Relaxed structures: Fm-3m Pt(111) on R-3c NdAlO3(0001)

8 cells of Pt(111) on 2 of NdAlO3(0001), with [10-1] along [2-1-10]; the film is strained by −4.5% and −4.5% in the plane and +6.0% along its normal. The learned potential PET-MAD placed the film on the substrate, for up to three pairs of terminations. DFT then relaxed up to 6 Å on each side of the interface, with the rest of the substrate held and the rest of the film rigid, and the same atoms of each slab alone.

The interface (18 Al, 18 Nd, 54 O and 48 Pt atoms), relaxed in r2SCAN+rVV10:
138
Lattice="-2.6582 4.6041 0 -7.9746 -4.6041 0 0 0 48" pbc="T T F"
O -5.895 2.573 7.053
Nd -5.288 -2.924 7.304
O -6.547 -0.93 7.473
O -9.249 -0.276 7.61
Al -8.003 -1.294 8.496
Al -5.343 3.022 8.592
O -2.502 -0.029 9.392
O -6.74 -2.518 9.456
O -9.279 -2.194 9.49
O -4.119 -2.167 9.518
Nd -10.592 -0.007 9.474
O -4.085 2.156 9.458
Nd -5.346 -0.007 9.556
O -7.721 -0.009 9.726
Al -2.633 1.523 10.461
Al -5.342 -3.051 10.646
O -3.906 0.613 11.641
O -2.803 3.069 11.645
Nd -8.02 -1.57 11.688
O -5.542 -1.478 11.653
Nd -2.615 -1.505 11.729
O -9.236 0.646 11.721
O -1.275 0.879 11.678
O -6.545 1.017 11.749
Al -5.328 0.017 12.77
Al 0 0.001 12.762
O -7.724 -3.069 13.872
Nd -5.316 -3.069 13.872
O -9.429 -0.984 13.872
O -4.113 -0.984 13.872
O -6.771 -0.55 13.872
O -1.454 -0.55 13.872
O -5.066 1.535 13.872
Nd -2.658 1.535 13.872
Al -7.975 -1.535 14.945
Al -2.658 -1.535 14.945
O -6.52 -2.085 16.018
O -8.225 0 16.018
Nd -5.316 0 16.018
O -2.909 0 16.018
Nd 0 0 16.018
O -6.52 2.085 16.018
O -1.204 2.085 16.018
O -3.862 2.519 16.018
Al -5.316 -3.069 17.091
Al -2.658 1.535 17.091
O -6.771 -3.62 18.164
Nd -7.975 -1.535 18.164
O -5.066 -1.535 18.164
Nd -2.658 -1.535 18.164
O -6.771 0.55 18.164
O -1.454 0.55 18.164
O -4.113 0.984 18.164
O -2.407 3.069 18.164
Al -5.316 0 19.237
Al 0 0 19.237
O -8.225 -3.069 20.31
Nd -5.316 -3.069 20.31
O -6.52 -0.984 20.31
O -9.178 -0.55 20.31
O -3.862 -0.55 20.31
O -5.567 1.535 20.31
Nd -2.658 1.535 20.31
O -3.862 3.62 20.31
Al -7.979 -1.521 21.382
Al -5.307 3.061 21.399
Nd -7.932 -4.56 22.432
O -7.779 0.03 22.447
O -4.126 2.007 22.448
O -1.454 2.515 22.43
O -6.741 -2.426 22.478
O -4.1 -2.086 22.515
Nd -5.35 -0.035 22.454
O -2.359 -0.018 22.477
Al -2.638 1.52 23.477
Al -5.34 -3.045 23.628
O -9.286 0.589 24.516
O -2.979 3.066 24.484
Nd -7.919 -1.418 24.602
O -6.545 0.848 24.563
O -1.136 1.099 24.629
Nd -5.37 2.975 24.633
O -5.507 -1.505 24.731
O -3.818 0.45 24.656
Al -2.634 4.519 25.549
Al -5.4 0.043 25.708
O -9.369 -1.033 26.499
Nd -2.636 1.576 26.503
O -1.389 -0.445 26.627
O -4.974 1.572 26.57
Pt -6.472 -0.699 28.07
Pt -5.193 -2.982 28.392
Pt -7.793 -2.982 28.639
Pt -9.079 -0.694 28.554
Pt -5.255 1.608 28.639
Pt -3.906 -0.696 28.678
Pt -1.209 -0.65 28.743
Pt -2.523 1.643 29.208
Pt -7.825 -0.579 30.936
Pt -6.492 1.724 30.984
Pt -6.452 -2.884 31.061
Pt -5.203 -0.583 31.116
Pt -2.499 4 31.075
Pt -2.533 -0.548 31.167
Pt -3.902 1.733 31.377
Pt -1.094 1.723 31.363
Pt -5.172 -2.848 33.484
Pt -9.147 -0.549 33.525
Pt -6.51 -0.545 33.495
Pt -7.794 -2.848 33.642
Pt -3.851 -0.549 33.587
Pt -1.172 -0.55 33.577
Pt -5.211 1.75 33.64
Pt -2.513 1.754 33.681
Pt -6.511 -2.741 36.008
Pt -7.841 -0.439 36.008
Pt -5.182 -0.439 36.008
Pt -2.524 -0.439 36.008
Pt -6.511 1.863 36.008
Pt -3.853 1.863 36.008
Pt -1.195 1.863 36.008
Pt -2.524 4.165 36.008
Pt -7.841 -1.979 38.404
Pt -5.183 -1.979 38.404
Pt -9.17 0.323 38.404
Pt -6.512 0.323 38.404
Pt -3.854 0.324 38.404
Pt -1.196 0.324 38.404
Pt -5.183 2.626 38.404
Pt -2.525 2.626 38.404
Pt -7.843 -3.512 40.855
Pt -9.172 -1.21 40.855
Pt -6.514 -1.21 40.855
Pt -3.856 -1.21 40.855
Pt -7.843 1.092 40.855
Pt -5.185 1.092 40.855
Pt -2.527 1.092 40.855
Pt -3.856 3.394 40.855

The slab of R-3c NdAlO3(0001) alone (18 Al, 18 Nd and 54 O atoms), relaxed in r2SCAN+rVV10:
90
Lattice="-2.6582 4.6041 0 -7.9746 -4.6041 0 0 0 33.6" pbc="T T F"
O -5.895 2.573 6.764
Nd -5.288 -2.924 7.014
O -6.547 -0.93 7.183
O -9.249 -0.276 7.321
Al -8.003 -1.294 8.207
Al -5.343 3.022 8.303
O -2.502 -0.029 9.103
O -6.74 -2.518 9.166
O -9.279 -2.194 9.201
O -4.119 -2.167 9.228
Nd -10.592 -0.007 9.185
O -4.085 2.156 9.169
Nd -5.346 -0.007 9.267
O -7.721 -0.009 9.437
Al -2.633 1.523 10.172
Al -5.342 -3.051 10.357
Nd -8.02 -1.57 11.399
O -5.542 -1.478 11.363
Nd -2.615 -1.505 11.44
O -9.236 0.646 11.431
O -3.906 0.613 11.351
O -1.275 0.879 11.388
O -2.803 3.069 11.356
O -6.545 1.017 11.46
Al -5.328 0.017 12.48
Al 0 0.001 12.473
O -7.724 -3.069 13.583
Nd -5.316 -3.069 13.583
O -9.429 -0.984 13.583
O -4.113 -0.984 13.583
O -6.771 -0.55 13.583
O -1.454 -0.55 13.583
O -5.066 1.535 13.583
Nd -2.658 1.535 13.583
Al -7.975 -1.535 14.656
Al -2.658 -1.535 14.656
O -6.52 -2.085 15.728
O -8.225 0 15.728
Nd -5.316 0 15.728
O -2.909 0 15.728
Nd 0 0 15.728
O -6.52 2.085 15.728
O -1.204 2.085 15.728
O -3.862 2.519 15.728
Al -5.316 -3.069 16.801
Al -2.658 1.535 16.801
O -6.771 -3.62 17.874
Nd -7.975 -1.535 17.874
O -5.066 -1.535 17.874
Nd -2.658 -1.535 17.874
O -6.771 0.55 17.874
O -1.454 0.55 17.874
O -4.113 0.984 17.874
O -2.407 3.069 17.874
Al -5.316 0 18.947
Al 0 0 18.947
O -8.225 -3.069 20.02
Nd -5.316 -3.069 20.02
O -6.52 -0.984 20.02
O -9.178 -0.55 20.02
O -3.862 -0.55 20.02
O -5.567 1.535 20.02
Nd -2.658 1.535 20.02
O -3.862 3.62 20.02
Al -7.974 -1.537 21.101
Al -5.303 3.053 21.098
Nd -5.365 -0.035 22.129
O -4.113 1.986 22.113
O -1.432 2.476 22.134
Nd -7.915 -4.568 22.169
O -6.722 -2.463 22.179
O -4.109 -2.08 22.222
O -2.352 -0.057 22.199
O -7.772 0.005 22.211
Al -2.625 1.502 23.196
Al -5.341 -3.047 23.386
O -2.957 3.059 24.106
Nd -8.024 -1.518 24.329
O -3.809 0.53 24.305
O -9.297 0.587 24.314
O -6.495 0.982 24.339
Nd -5.268 3.067 24.256
O -1.181 1.021 24.356
O -5.576 -1.489 24.466
Al -5.289 0.071 25.249
Al -2.63 4.341 25.33
O -9.377 -1.278 26.205
O -1.467 -0.603 26.302
Nd -2.651 1.366 26.453
O -4.763 0.667 26.739

The strained slab of Fm-3m Pt(111) alone (48 Pt atoms), relaxed in r2SCAN+rVV10:
48
Lattice="-2.6582 4.6041 0 -7.9746 -4.6041 0 0 0 25.6" pbc="T T F"
Pt -7.816 -3.122 6.81
Pt -9.145 -0.82 6.81
Pt -6.487 -0.82 6.809
Pt -3.829 -0.82 6.81
Pt -7.816 1.483 6.809
Pt -5.158 1.482 6.81
Pt -2.499 1.483 6.81
Pt -3.829 3.785 6.809
Pt -6.491 -2.869 9.222
Pt -7.82 -0.567 9.222
Pt -5.162 -0.567 9.222
Pt -2.504 -0.567 9.222
Pt -6.491 1.735 9.222
Pt -3.833 1.735 9.222
Pt -1.175 1.735 9.222
Pt -2.504 4.037 9.222
Pt -7.815 -2.791 11.614
Pt -5.157 -2.791 11.613
Pt -9.144 -0.489 11.614
Pt -6.486 -0.489 11.613
Pt -3.828 -0.488 11.614
Pt -1.17 -0.489 11.614
Pt -5.157 1.814 11.614
Pt -2.499 1.814 11.614
Pt -6.483 -2.646 14.021
Pt -7.812 -0.344 14.021
Pt -5.154 -0.344 14.021
Pt -2.495 -0.344 14.021
Pt -6.483 1.958 14.021
Pt -3.824 1.958 14.021
Pt -1.166 1.958 14.021
Pt -2.495 4.26 14.021
Pt -7.813 -1.884 16.418
Pt -5.154 -1.884 16.418
Pt -9.142 0.418 16.418
Pt -6.483 0.418 16.418
Pt -3.825 0.418 16.418
Pt -1.167 0.419 16.418
Pt -5.154 2.721 16.418
Pt -2.496 2.721 16.418
Pt -7.814 -3.417 18.868
Pt -9.143 -1.115 18.868
Pt -6.485 -1.115 18.868
Pt -3.827 -1.115 18.868
Pt -7.814 1.187 18.868
Pt -5.156 1.187 18.868
Pt -2.498 1.187 18.868
Pt -3.827 3.49 18.868
